Relaxed structures: Fm-3m LiF(100) on I41/amd Mg2NF(001)

2 cells of LiF(100) on 1 of Mg2NF(001), with [010] along [100]; the film is strained by +4.8% and +4.8% in the plane and −2.7% along its normal. The learned potential PET-MAD placed the film on the substrate, for up to three pairs of terminations. DFT then relaxed up to 6 Å on each side of the interface, with the rest of the substrate held and the rest of the film rigid, and the same atoms of each slab alone.

The interface (26 F, 18 Li, 16 Mg and 8 N atoms), relaxed in r2SCAN+rVV10:
68
Lattice="4.1561 0 0 0 4.1561 0 0 0 50.4" pbc="T T F"
Mg 2.074 2.078 7.487
F 4.154 2.078 7.548
N 2.074 0 7.817
Mg 4.153 4.154 8.075
Mg 2.076 4.155 9.914
N 4.155 0 10.29
F 2.077 2.076 10.347
Mg 4.154 2.077 10.679
Mg 0 0 12.421
F 2.078 0 12.79
N 0 2.078 12.79
Mg 2.078 2.078 13.158
Mg 0 2.078 14.918
F 0 0 15.286
N 2.078 2.078 15.286
Mg 2.078 0 15.655
Mg 2.078 2.078 17.414
N 2.078 0 17.783
F 0 2.078 17.783
Mg 0 0 18.152
Mg 2.078 0 19.911
N 0 0 20.28
F 2.078 2.078 20.28
Mg 0 2.078 20.648
Mg 0 0 22.404
F 2.078 0 22.848
N 0 2.078 22.781
Mg 2.078 2.078 23.156
Mg 0 2.079 25.036
N 2.078 2.079 25.225
F 0 0.001 25.506
Mg 2.078 0.001 25.45
Li 2.074 2.078 27.322
F 2.077 0.002 27.463
F 0.001 2.081 27.468
Li 0 4.154 27.548
F 0 0.003 29.416
F 2.079 2.081 29.39
Li 4.15 2.078 29.393
Li 2.074 4.154 29.418
Li 0 0 31.347
F 2.077 0.003 31.341
F 0 2.081 31.338
Li 2.075 2.078 31.331
Li 2.077 0.003 33.275
F 4.155 0.003 33.275
F 2.077 2.081 33.275
Li 4.155 2.081 33.275
F 2.077 0.003 35.206
Li 4.155 0.003 35.206
Li 2.077 2.081 35.206
F 4.155 2.081 35.206
Li 2.077 0.003 37.136
F 4.155 0.003 37.136
F 2.077 2.081 37.136
Li 4.155 2.081 37.136
F 2.077 0.003 39.066
Li 4.155 0.003 39.066
Li 2.077 2.081 39.066
F 4.155 2.081 39.066
Li 2.089 0.009 41.013
F 4.153 0.001 41.001
Li 0.011 2.087 41.013
F 2.075 2.079 41.001
Li 0.002 0.003 42.901
Li 2.08 2.081 42.901
F 2.079 0.003 42.977
F 0 2.081 42.977

The strained slab of Fm-3m LiF(100) alone (18 F and 18 Li atoms), relaxed in r2SCAN+rVV10:
36
Lattice="4.1561 0 0 0 4.1561 0 0 0 28.8" pbc="T T F"
F 2.08 0.008 6.642
F 0.003 2.088 6.643
Li 2.081 2.08 6.702
Li 0.004 4.153 6.701
F 0.002 0.008 8.605
Li 2.077 0.006 8.592
Li 0.002 2.081 8.591
F 2.079 2.084 8.605
F 2.078 0.007 10.537
Li 4.155 0.004 10.539
Li 2.078 2.081 10.538
F 4.156 2.085 10.537
Li 2.075 0.006 12.474
F 4.154 0.006 12.474
F 2.075 2.084 12.474
Li 4.154 2.084 12.474
F 2.075 0.006 14.405
Li 4.154 0.006 14.405
Li 2.075 2.084 14.405
F 4.154 2.084 14.405
Li 2.075 0.006 16.335
F 4.154 0.006 16.335
F 2.075 2.084 16.335
Li 4.154 2.084 16.335
F 2.075 0.006 18.265
Li 4.154 0.006 18.265
Li 2.075 2.084 18.265
F 4.154 2.084 18.265
Li 2.088 0.013 20.211
F 4.151 0.004 20.2
Li 0.01 2.091 20.211
F 2.073 2.082 20.2
Li 0 0.006 22.1
Li 2.078 2.084 22.1
F 2.077 0.006 22.176
F 4.155 2.084 22.176
